Relaxed structures: amorphous SiO2/HfO2 with an oxide layer of 75% B and 25% Ta

Each slab has the added oxide between SiO2 below and HfO2 above. Learned potentials melted, quenched and relaxed it. DFT then relaxed only its middle, for up to 12 steps.

A slab (B6Hf24O110Si24Ta2), relaxed in r2SCAN:
166
Lattice="10.5 0 0 0 10.5 0 0 0 29" pbc="T T F"
O 7.79 6.24 5.312
O 10.41 6.859 5.302
O 4.939 6.402 5.364
O 6.233 4.165 5.537
O 9.533 4.225 5.643
O 2.525 7.428 5.687
O 0.733 9.463 5.674
O 2.498 0.951 5.852
O 7.831 2.153 5.934
Si 6.339 5.727 5.867
Si 9.263 5.832 5.895
O 10.414 1.648 5.959
Si 0.988 7.881 6.023
O 5.089 1.95 6.096
Si 1.001 0.464 6.3
Si 6.422 2.822 6.405
Si 9.294 2.764 6.368
Si 3.802 6.824 6.479
Si 3.625 1.691 6.764
O 2.949 3.075 7.251
O 4.55 7.909 7.444
O 3.467 5.588 7.513
O 6.349 5.993 7.474
O 9.305 6.053 7.519
O 0.857 7.606 7.625
O 0.977 0.293 7.906
O 1.061 4.887 7.862
O 7.126 8.416 7.949
O 3.947 0.714 7.997
O 9.174 3.035 7.992
O 6.599 3.22 7.992
Si 2.572 4.368 8.125
Si 5.906 7.375 8.179
Si 0.24 6.236 8.255
O 9.079 9.995 8.638
O 6.504 0.295 8.742
Si 7.905 3.385 8.969
Si 7.565 9.588 8.968
Si 0.07 10.356 9.148
Si 4.947 0.444 9.223
O 2.784 4.128 9.697
O 8.106 4.813 9.726
O 5.401 7.143 9.697
O 0.5 6.584 9.829
O 4.439 9.59 9.914
O 0.803 9.181 9.952
O 10.417 1.157 10.08
O 7.813 2.316 10.23
O 4.775 1.66 10.273
O 7.47 9.048 10.488
Si 1.276 7.797 10.619
Si 4.442 8.136 10.579
O 2.906 7.648 10.654
Si 2.514 3.87 11.273
Si 8.207 5.218 11.32
B 4.276 1.826 11.53
O 1.192 2.922 11.5
Si 0.237 1.636 11.559
O 7.419 6.595 11.559
Si 6.991 8.123 11.722
O 9.709 5.356 11.842
Si 7.818 2.455 11.864
O 3.785 3.067 11.875
O 5.358 8.22 11.95
O 2.175 5.177 12.122
O 7.489 4.016 12.153
O 0.783 7.797 12.158
O 0.919 0.365 12.3
O 9.374 2.067 12.374
O 4.266 0.848 12.479
O 6.819 1.554 12.725
O 7.794 8.762 12.975
Hf 0.539 5.268 13.28
B 0.941 8.037 13.511
B 0.95 0.05 13.624
Hf 5.397 1.045 14.052
O 1.181 9.274 14.054
O 9.549 4.217 14.325
O 0.798 6.946 14.306
O 0.69 1.046 14.532
O 1.487 3.775 14.489
Si 7.674 8.973 14.551
O 6.709 10.231 14.937
Ta 10.175 2.633 15.014
O 4.218 9.957 14.977
O 3.974 2.295 15.098
O 6.16 2.998 15.169
O 6.746 7.785 15.206
O 9.114 9.113 15.206
B 4.865 3.36 15.35
O 8.617 1.967 15.81
O 4.286 4.479 15.838
Ta 5.19 8.688 15.88
Hf 2.471 3.361 16.115
O 4.264 7.181 16.416
B 9.709 9.027 16.439
O 0.492 2.871 16.707
Hf 7.33 2.933 16.918
O 9.776 7.804 17.026
O 10.149 10.153 17.052
O 8.549 4.579 17.569
O 5.522 9.479 17.574
O 5.767 1.786 17.689
O 2.649 1.902 17.686
O 2.667 4.609 17.762
Hf 4.434 5.703 17.832
O 2.635 9.828 17.818
O 5.964 4.338 17.866
Hf 0.976 0.52 18.14
Hf 4.243 0.602 18.236
B 10.241 7.295 18.216
O 6.707 6.806 18.417
Si 7.963 5.78 18.575
O 1.019 7.412 18.641
O 7.859 2.445 18.91
O 9.325 6.577 18.944
O 4.065 7.246 19.109
O 0.554 2.14 19.308
Hf 2.407 3.374 19.398
Hf 9.571 3.488 19.405
Hf 2.474 8.482 19.384
Hf 6.072 8.569 19.416
Hf 5.829 3.092 19.469
O 4.138 1.994 19.715
O 4.251 4.542 19.795
O 7.46 9.746 19.832
O 4.321 9.808 19.844
O 1.004 9.986 19.805
O 0.772 4.565 19.858
O 7.735 4.805 19.9
O 2.476 3.411 21.503
O 5.973 3.41 21.503
O 9.474 3.41 21.505
O 2.472 8.661 21.505
O 5.975 8.661 21.507
O 9.474 8.661 21.507
O 2.476 0.686 21.699
O 5.977 0.685 21.699
O 9.474 0.684 21.704
O 2.478 5.936 21.697
O 5.974 5.935 21.7
O 9.475 5.934 21.703
Hf 0.726 4.822 21.988
Hf 4.225 4.821 21.988
Hf 7.724 4.822 21.988
Hf 0.725 10.071 21.991
Hf 4.225 10.073 21.988
Hf 7.725 10.071 21.993
Hf 2.476 2.158 23.087
Hf 5.976 2.156 23.087
Hf 9.475 2.157 23.088
Hf 2.477 7.406 23.087
Hf 5.975 7.406 23.089
Hf 9.476 7.406 23.089
O 0.726 1.009 23.514
O 4.226 1.01 23.513
O 7.724 1.009 23.518
O 0.726 3.448 23.458
O 4.225 3.45 23.46
O 7.721 3.448 23.459
O 0.728 6.256 23.512
O 4.226 6.259 23.516
O 7.723 6.26 23.513
O 0.725 8.696 23.461
O 4.221 8.7 23.459
O 7.724 8.699 23.464

A slab (B6Hf24O110Si24Ta2), relaxed in r2SCAN:
166
Lattice="10.5 0 0 0 10.5 0 0 0 29" pbc="T T F"
O 7.074 5.351 5.283
O 8.519 3.264 5.354
O 4.987 6.878 5.443
O 9.658 9.838 5.475
O 0.181 1.954 5.622
O 0.359 4.674 5.635
O 10.15 7.222 5.646
O 5.812 2.971 5.721
O 2.232 6.563 5.713
O 7.643 7.976 5.724
O 3.707 4.437 5.758
Si 6.57 6.749 5.934
Si 9.993 3.36 6.046
Si 7.146 3.866 5.952
Si 3.713 6.039 6.106
Si 0.732 6.16 6.214
Si 9.18 8.419 6.15
Si 0.029 0.477 6.274
O 3.584 1.677 6.366
Si 4.358 3.107 6.455
O 1.559 10.446 6.482
Si 2.772 0.63 7.325
O 6.54 6.491 7.522
O 7.267 3.893 7.576
O 9.779 0.637 7.719
O 9.819 3.483 7.657
O 3.912 6.239 7.71
O 0.684 6.24 7.844
O 9.44 8.628 7.769
O 3.672 9.899 7.926
O 4.418 3.445 8.025
Si 8.556 4.02 8.531
Si 5.299 6.483 8.534
O 2.139 1.494 8.553
Si 9.726 9.904 8.795
O 8.817 5.601 8.854
O 5.311 8 9.123
Si 10.308 6.183 9.244
Si 4.217 9.183 9.247
Si 4.426 3.87 9.577
O 5.345 5.249 9.629
O 0.637 10.05 9.608
O 8.398 10.029 9.697
Si 1.383 0.996 9.908
O 8.436 3.229 9.929
O 2.943 8.472 9.938
O 4.847 10.445 10.042
O 2.947 4.21 10.095
O 0.579 5.148 10.22
O 10.19 7.494 10.268
O 0.19 1.941 10.409
O 4.825 2.564 10.505
O 2.597 0.996 10.997
Si 4.237 1.12 10.993
Si 9.297 2.471 11.074
Si 1.934 4.97 11.082
Si 8.185 10.202 11.301
O 2.65 6.359 11.537
Si 2.851 7.965 11.471
O 8.341 1.281 11.636
Si 10.426 8.177 11.755
O 6.798 9.552 11.802
O 9.478 9.465 11.933
O 1.471 8.614 12.028
O 4.224 8.492 12.164
O 9.791 3.4 12.3
O 1.595 4.079 12.388
O 4.747 0.612 12.456
Si 5.374 9.588 12.612
B 0.557 3.308 12.878
O 10.026 7.28 13.062
O 0.773 2.447 13.921
O 5.688 9.238 14.146
Si 10.075 7.785 14.607
O 9.237 9.166 14.926
O 3.349 3.023 15.128
O 1.031 7.943 15.232
O 3.004 5.446 15.276
Hf 1.898 1.709 15.365
O 9.327 6.577 15.447
O 5.621 1.275 15.521
B 3.697 4.291 15.472
B 9.672 10.325 15.532
O 3.078 0.065 15.646
O 0.504 0.058 15.72
Hf 5.047 9.932 15.84
O 8.717 0.729 15.976
O 4.808 4.457 16.314
O 3.809 8.268 16.433
Hf 1.909 9.091 16.588
Hf 5.556 2.59 16.904
O 7.572 4.836 16.906
Ta 9.205 5.609 17.02
Hf 3.53 6.314 16.995
B 8.614 1.507 17.08
O 10.375 4.162 17.113
O 1.462 2.215 17.222
O 6.206 9.68 17.444
O 7.439 1.952 17.626
B 0.322 2.949 17.796
O 1.85 7.361 17.83
O 9.677 1.913 17.927
O 4.349 1.584 18.039
O 2.565 4.888 18.094
O 5.149 6.457 18.301
O 1.397 9.916 18.393
O 8.667 6.724 18.456
B 6.91 9.579 18.569
Hf 6.834 5.15 18.849
O 8.245 9.834 18.781
O 5.629 3.649 18.882
O 0.711 3.181 19.226
Hf 1.395 1.122 19.404
O 8.258 3.931 19.57
O 6.401 8.896 19.701
Hf 8.427 2.012 19.778
Ta 1.952 4.67 19.779
Hf 1.546 7.879 19.816
Hf 4.708 2.175 19.939
O 3.341 8.766 19.921
Hf 4.845 7.599 19.973
Hf 8.461 8.118 19.962
O 0.511 5.973 20.118
O 10.267 8.634 20.221
O 6.641 1.299 20.34
O 3.12 0.923 20.383
O 10.18 0.989 20.398
O 3.284 3.543 20.432
O 3.149 6.247 20.385
O 6.789 6.402 20.418
O 1.5 2.207 22.033
O 5.005 2.204 22.032
O 8.503 2.207 22.036
O 1.5 7.458 22.034
O 5.005 7.455 22.029
O 8.506 7.455 22.03
O 1.504 4.928 22.229
O 5.004 4.927 22.223
O 8.504 4.927 22.231
O 1.503 10.18 22.231
O 5.005 10.176 22.226
O 8.503 10.178 22.226
Hf 3.254 0.792 22.515
Hf 6.754 0.794 22.516
Hf 10.252 0.794 22.518
Hf 3.254 6.043 22.514
Hf 6.754 6.042 22.512
Hf 10.254 6.044 22.518
Hf 1.504 3.456 23.618
Hf 5.003 3.456 23.615
Hf 8.503 3.456 23.622
Hf 1.502 8.706 23.619
Hf 5.004 8.704 23.615
Hf 8.503 8.705 23.616
O 3.253 2.159 23.987
O 6.754 2.161 23.992
O 10.253 2.161 23.993
O 3.254 4.601 24.041
O 6.75 4.604 24.043
O 10.254 4.604 24.045
O 3.255 7.409 23.988
O 6.755 7.41 23.985
O 10.251 7.411 23.992
O 3.254 9.851 24.042
O 6.752 9.852 24.043
O 10.251 9.854 24.043

A slab (B6Hf24O110Si24Ta2), relaxed in r2SCAN:
166
Lattice="10.5 0 0 0 10.5 0 0 0 29" pbc="T T F"
O 1.726 0.815 5.321
O 8.563 4.352 5.375
O 9.904 9.843 5.442
O 4.494 1.259 5.52
O 8.873 7.211 5.454
O 7.326 1.817 5.645
O 9.898 2.016 5.679
O 2.766 3.223 5.702
O 5.592 3.574 5.926
Si 0.227 0.651 5.983
Si 2.967 1.622 6.013
Si 8.208 5.837 6.031
O 6.58 5.995 5.984
Si 8.563 2.838 6.061
Si 5.797 2.002 6.188
O 1.761 5.754 6.207
Si 9.53 8.482 6.27
Si 2.728 4.519 6.656
Si 5.654 4.928 6.792
O 0.451 7.987 6.824
O 4.114 5.325 6.917
Si 1.43 6.865 7.358
O 8.553 8.902 7.483
O 0.432 0.506 7.599
O 2.876 1.287 7.608
O 8.64 5.703 7.602
O 8.455 3.114 7.674
O 5.712 1.647 7.759
O 2.737 7.598 7.988
O 2.188 3.916 8.071
O 6.353 4.644 8.238
Si 7.969 4.474 8.448
Si 1.719 0.686 8.583
O 0.811 6.047 8.61
O 6.681 10.021 8.901
Si 8.082 9.222 8.981
Si 5.968 0.942 9.167
O 2.184 9.79 9.235
Si 1.651 4.832 9.277
Si 2.788 8.325 9.437
O 7.91 7.833 9.81
O 9.109 10.156 9.847
O 1.359 1.602 9.866
O 4.615 0.676 10.029
O 8.353 4.485 9.996
O 4.322 8.256 9.968
O 6.889 1.921 10.082
O 2.943 5.325 10.157
O 0.613 4.169 10.286
O 1.926 7.62 10.657
Si 2.597 6.322 11.41
Si 7.758 7.732 11.433
Si 1.358 1.39 11.487
Si 9.254 10.283 11.471
Si 4.338 0.61 11.641
Si 8.248 4.68 11.594
Si 4.701 8.201 11.56
Si 7.014 1.944 11.704
O 0.275 0.215 11.838
O 6.263 8.146 11.81
Si 0.635 4.216 11.906
O 7.839 6.198 11.913
O 2.877 1.163 11.954
O 8.243 0.935 12.068
O 8.818 8.814 12.058
O 7.271 3.496 12.178
O 3.901 6.908 12.19
O 4.259 9.602 12.21
O 5.575 1.456 12.301
O 0.964 2.711 12.325
O 9.638 4.517 12.391
O 1.627 5.437 12.37
O 6.78 9.412 14.674
O 6.969 1.796 14.823
O 10.315 6.317 14.79
O 4.923 0.307 14.928
O 2.193 2.005 14.868
B 5.62 1.467 14.979
B 9.768 5.105 15.012
O 1.437 9.358 14.969
B 5.469 9.486 14.981
O 0.122 4.016 15.209
O 4.928 2.668 15.285
O 8.432 4.934 15.289
O 5.507 5.469 15.281
O 4.654 8.417 15.356
Hf 6.699 3.96 15.49
O 2.988 4.809 15.55
O 9.2 8.944 15.561
Hf 8.141 0.045 15.666
O 10.117 1.022 15.737
Ta 1.403 0.5 15.827
Hf 4.028 6.572 15.945
Hf 0.254 7.901 15.857
Ta 3.176 3.058 16.131
B 0.151 3.55 16.479
O 3.17 1.046 16.923
O 6.812 0.28 17.043
O 1.78 7.142 17.042
O 1.334 3.085 17.096
O 9.686 3.748 17.407
O 6.899 3.764 17.392
O 7 6.624 17.537
O 1.266 10.121 17.577
O 9.624 7.435 17.765
O 3.986 3.723 17.896
O 4.212 6.283 17.877
Hf 8.578 5.461 17.953
O 9.015 9.944 18.261
Hf 3.518 10.493 18.628
B 3.881 4.995 18.681
B 9.117 8.573 18.745
O 5.215 8.991 18.823
Hf 6.853 10.375 18.924
O 5.076 1.245 18.994
Hf 1.127 7.092 18.972
Hf 5.981 3.12 19.114
Hf 0.736 3.494 19.096
O 10.423 5.36 19.142
Hf 5.911 6.984 19.062
Hf 0.336 0.061 19.282
O 2.546 5.13 19.336
O 10.194 1.895 19.365
O 7.784 8.39 19.443
O 2.298 1.343 19.52
O 2.453 8.72 19.504
O 7.481 1.73 19.553
O 5.03 5.004 19.561
O 7.649 5.076 19.576
O 10.255 8.55 19.658
O 1.217 3.362 21.157
O 6.467 3.362 21.163
O 1.215 6.863 21.158
O 6.465 6.865 21.163
O 1.214 10.362 21.158
O 6.463 10.363 21.164
O 3.746 3.363 21.356
O 8.994 3.364 21.36
O 3.744 6.863 21.357
O 8.992 6.866 21.361
O 3.743 10.363 21.357
O 8.992 10.364 21.36
Hf 2.632 1.613 21.641
Hf 7.881 1.614 21.648
Hf 2.633 5.111 21.641
Hf 7.882 5.114 21.647
Hf 2.631 8.613 21.641
Hf 7.879 8.614 21.65
Hf 5.218 3.362 22.747
Hf 10.47 3.363 22.745
Hf 5.215 6.862 22.747
Hf 10.468 6.863 22.744
Hf 5.215 10.363 22.748
Hf 10.468 10.363 22.744
O 1.263 1.614 23.112
O 6.512 1.613 23.12
O 1.264 5.111 23.112
O 6.512 5.112 23.117
O 1.263 8.613 23.115
O 6.511 8.613 23.122
O 4.07 1.614 23.17
O 9.323 1.614 23.173
O 4.071 5.113 23.171
O 9.324 5.116 23.172
O 4.07 8.613 23.169
O 9.323 8.615 23.173

A slab (B6Hf24O110Si24Ta2), relaxed in r2SCAN:
166
Lattice="10.5 0 0 0 10.5 0 0 0 29" pbc="T T F"
O 9.453 1.031 5.413
O 2.692 1.472 5.425
O 0.976 9.902 5.405
O 3.265 4.152 5.648
O 9.105 8.671 5.612
O 3.424 9.337 5.598
O 4.354 6.725 5.671
O 8.498 3.562 5.794
Si 9.963 10.041 5.924
O 0.69 3.065 6.043
Si 2.359 10.477 6.02
O 5.934 4.643 6.083
O 8.193 6.123 6.138
Si 9.647 2.476 6.208
Si 2.338 2.895 6.175
Si 4.397 5.188 6.286
Si 4.208 8.184 6.418
Si 7.524 4.675 6.523
Si 8.807 7.499 6.745
O 5.645 8.907 6.696
O 9.979 10.101 7.546
O 10.143 7.243 7.608
O 2.252 0.192 7.652
O 2.799 2.696 7.732
O 9.347 2.107 7.771
O 3.351 7.867 7.771
O 7.481 0.161 7.898
O 3.961 5.355 7.854
O 7.769 8.031 7.852
Si 6.704 9.219 7.882
O 7.533 4.379 8.109
Si 9.003 0.622 8.328
Si 2.952 1.328 8.597
Si 3.072 6.487 8.606
O 1.5 6.109 8.74
O 4.458 0.77 8.86
Si 0.211 6.987 9.097
O 6.022 8.989 9.331
Si 6.744 4.161 9.492
O 5.51 3.315 9.723
O 1.891 1.684 9.758
O 9.401 0.608 9.909
O 0.681 8.331 9.882
O 9.805 6.03 10.034
O 3.727 6.555 10.074
O 3.125 9.419 10.258
Si 4.168 0.146 10.469
O 7.511 4.979 10.615
B 6.375 9.373 10.592
Si 1.816 8.751 10.986
O 7.484 8.938 11.24
O 5.536 10.256 11.202
Si 2.123 2.076 11.294
Si 8.905 5.512 11.262
B 3.201 6.49 11.329
Si 9.642 1.045 11.452
O 3.417 1.111 11.613
O 2.508 3.58 11.701
O 8.508 2.143 11.77
O 2.277 7.384 11.752
O 0.638 1.683 11.955
O 1.276 9.742 12.091
O 9.496 4.361 12.236
O 3.68 5.583 12.207
O 8.596 6.762 12.206
B 3.581 4.237 12.308
O 9.278 10.343 12.477
Si 7.996 9.389 12.728
Si 8.583 3.224 12.993
O 4.485 3.59 13.043
O 7.11 3.773 13.3
B 8.723 6.983 13.546
O 6.756 9.99 13.548
Hf 1.653 0.147 13.86
O 8.493 8.3 13.872
Si 5.718 3.507 14.085
O 9.197 2.491 14.311
O 9.004 5.986 14.396
O 2.56 9.098 14.427
O 5.617 1.963 14.571
O 3.008 1.342 14.668
O 0.193 0.475 15.144
O 3.095 6.173 15.115
O 5.858 7.877 15.202
Hf 3.852 7.956 15.276
O 5.577 4.383 15.41
Ta 6.653 9.646 15.442
Si 4.393 1.43 15.493
Si 9.367 1.363 15.473
B 9.898 5.937 15.467
O 8.104 0.374 15.625
O 4.962 10.378 15.713
O 10.439 7.102 15.911
O 10.137 4.724 16.01
B 3.276 5.3 16.14
O 2.58 4.18 16.365
O 4.37 2.197 16.921
O 9.735 1.906 16.982
O 4.206 5.743 17.172
O 4.023 8.406 17.15
O 7.115 2.502 17.3
O 6.988 8.939 17.28
Hf 0.794 3.91 17.41
Hf 5.742 3.864 17.381
O 1.68 1.969 17.527
O 1.704 9.402 17.478
O 6.896 5.664 17.553
O 9.736 9.421 17.555
Hf 0.507 7.681 17.708
O 1.398 5.828 17.816
Hf 5.734 7.318 17.807
Ta 0.51 0.432 17.936
O 9.552 4.015 18.677
O 9.457 7.23 18.845
Hf 3.273 2.105 18.877
Hf 8.257 2.233 18.866
O 4.354 3.868 18.937
Hf 8.239 9.286 18.946
O 4.214 0.363 18.98
Hf 3.05 5.621 19.005
Hf 8.316 5.565 19.021
Hf 3.224 9.162 18.965
O 9.687 0.682 19.254
O 4.387 7.304 19.3
O 7.182 0.441 19.381
O 1.839 3.871 19.37
O 7.027 7.531 19.421
O 1.809 7.573 19.434
O 1.735 0.378 19.461
O 7.062 3.9 19.464
O 2.963 2.187 21.078
O 8.214 2.186 21.08
O 2.963 5.68 21.076
O 8.213 5.683 21.081
O 2.962 9.185 21.073
O 8.211 9.184 21.079
O 0.435 2.189 21.274
O 5.685 2.181 21.268
O 0.434 5.684 21.272
O 5.685 5.678 21.273
O 0.434 9.185 21.274
O 5.684 9.18 21.27
Hf 1.55 0.437 21.56
Hf 6.801 0.432 21.561
Hf 1.553 3.937 21.562
Hf 6.803 3.931 21.561
Hf 1.548 7.434 21.558
Hf 6.799 7.43 21.561
Hf 4.217 2.18 22.662
Hf 9.466 2.186 22.665
Hf 4.214 5.678 22.662
Hf 9.465 5.683 22.665
Hf 4.212 9.18 22.659
Hf 9.462 9.183 22.664
O 2.919 0.432 23.033
O 8.169 0.434 23.036
O 2.922 3.935 23.037
O 8.171 3.934 23.038
O 2.918 7.435 23.029
O 8.168 7.437 23.036
O 0.111 0.436 23.085
O 5.361 0.43 23.083
O 0.114 3.937 23.091
O 5.364 3.927 23.087
O 0.11 7.433 23.087
O 5.359 7.428 23.085

A slab (B6Hf24O110Si24Ta2), relaxed in r2SCAN:
166
Lattice="10.5 0 0 0 10.5 0 0 0 29" pbc="T T F"
O 9.097 1.572 5.277
O 8.231 4.339 5.365
O 7.171 6.848 5.367
O 8.261 9.441 5.423
O 0.413 10.182 5.666
Si 9.341 0.075 5.928
O 5.529 4.785 6.037
Si 7.1 5.345 6.047
O 3.192 10.084 6.018
Si 8.939 3.014 6.069
Si 7.196 8.347 6.055
O 5.653 8.899 6.073
O 5.599 0.946 6.251
O 2.897 3.779 6.49
O 10.487 3.394 6.58
Si 4.717 10.113 6.638
Si 1.708 10.411 6.65
O 1.726 1.472 7.089
O 7.702 2.66 7.093
Si 4.393 4.19 7.096
Si 1.526 3.075 7.154
Si 6.295 1.896 7.39
O 9.164 0.213 7.546
O 7.541 5.536 7.607
O 7.702 8.119 7.584
O 5.116 2.912 7.792
O 1.435 9.415 7.906
O 4.487 10.1 8.247
O 4.138 5.215 8.329
O 6.744 0.899 8.581
Si 7.386 6.855 8.551
O 1.603 3.578 8.687
Si 8.28 0.438 8.866
O 5.848 6.997 9.05
O 10.282 5.082 9.527
O 0.596 7.724 9.544
Si 1.397 9.137 9.479
Si 4.795 5.902 9.653
O 8.492 6.859 9.69
O 8.111 9.571 9.773
Si 4.298 9.946 9.843
O 8.796 1.54 9.921
Si 10.031 6.606 10.035
Si 0.873 3.998 10.061
O 2.915 9.101 10.062
O 0.634 10.367 10.207
O 4.078 0.894 10.534
O 5.367 4.699 10.596
O 5.574 9.293 10.59
O 0.525 2.569 10.681
O 3.888 6.769 10.685
Si 7.122 9.408 11.066
Si 0.644 1.077 11.292
O 1.549 4.822 11.319
Si 8.483 1.465 11.532
O 10.185 6.634 11.641
O 7.324 0.351 11.854
Si 3.528 1.452 11.95
O 3.717 3.043 11.883
O 8.26 3.013 11.927
O 7.456 8.039 11.889
O 1.992 1.021 12.147
Si 4.813 4.201 12.057
O 9.84 0.91 12.234
Si 3.706 6.87 12.311
O 7.656 5.641 12.393
Si 0.962 5.944 12.366
B 7.956 6.983 12.64
O 2.121 7.052 12.602
Si 7.586 4.09 12.918
O 4.168 5.431 12.876
O 6.027 3.667 12.961
O 4.534 8.022 13.096
O 4.284 0.854 13.235
O 0.325 5.394 13.751
O 8.664 7.263 13.779
B 5.216 8.537 14.181
B 3.912 0.109 14.311
O 8.155 3.772 14.42
O 6.318 7.977 14.759
O 4.842 9.701 14.756
O 2.728 0.228 14.959
B 0.506 5.901 15.017
O 1.823 6.05 15.362
Ta 7.957 7.477 15.516
O 6.876 5.736 15.748
O 9.947 6.199 15.861
O 8.671 9.139 15.969
B 2.276 9.892 15.997
O 5.846 2.804 16.148
Ta 7.275 4.003 16.092
O 0.956 9.648 16.101
B 2.482 6.276 16.535
O 3.827 6.313 16.588
O 3.198 9.383 16.891
Hf 9.924 9.8 17.388
O 8.603 3.919 17.497
O 8.176 7.117 17.511
O 8.767 1.062 17.726
O 1.754 6.39 17.705
O 6.092 0.684 17.904
O 0.755 0.904 18.011
Hf 5.08 2.548 18.029
O 6.199 4.454 17.977
Hf 10.039 6.171 17.977
O 0.533 4.274 18.059
O 5.642 7.855 18.11
O 0.12 8.066 18.234
Hf 4.699 9.701 18.192
Hf 4.777 5.954 18.298
Hf 10.063 2.518 18.376
O 3.673 4.01 18.415
O 3.672 1.186 18.469
O 8.513 9.444 19.111
Hf 7.351 7.776 19.343
Hf 7.499 0.699 19.371
Hf 2.033 4.58 19.417
Hf 1.859 7.851 19.427
Hf 2.054 0.652 19.512
Hf 7.543 4.334 19.538
O 8.69 5.959 19.575
O 3.352 6.302 19.637
O 3.286 9.355 19.558
O 6.106 2.574 19.811
O 8.719 2.591 19.829
O 1.138 2.599 19.901
O 6.115 9.604 19.938
O 6.152 6.026 19.953
O 0.759 6.125 19.965
O 0.839 9.606 20.01
O 2.021 0.83 21.579
O 7.273 0.837 21.586
O 2.024 4.333 21.581
O 7.274 4.327 21.586
O 2.023 7.831 21.585
O 7.273 7.831 21.585
O 4.745 0.833 21.775
O 9.994 0.831 21.775
O 4.746 4.331 21.779
O 9.996 4.333 21.777
O 4.747 7.831 21.78
O 9.994 7.832 21.779
Hf 0.61 2.582 22.061
Hf 5.863 2.582 22.072
Hf 0.611 6.083 22.067
Hf 5.86 6.08 22.069
Hf 0.611 9.582 22.065
Hf 5.86 9.583 22.067
Hf 3.274 0.83 23.165
Hf 8.526 0.831 23.17
Hf 3.274 4.329 23.167
Hf 8.526 4.33 23.17
Hf 3.275 7.83 23.169
Hf 8.525 7.831 23.169
O 1.98 2.582 23.535
O 7.231 2.584 23.549
O 1.98 6.082 23.542
O 7.231 6.083 23.542
O 1.98 9.585 23.54
O 7.23 9.585 23.54
O 4.421 2.579 23.593
O 9.674 2.58 23.59
O 4.421 6.08 23.593
O 9.672 6.081 23.593
O 4.421 9.581 23.591
O 9.672 9.582 23.593
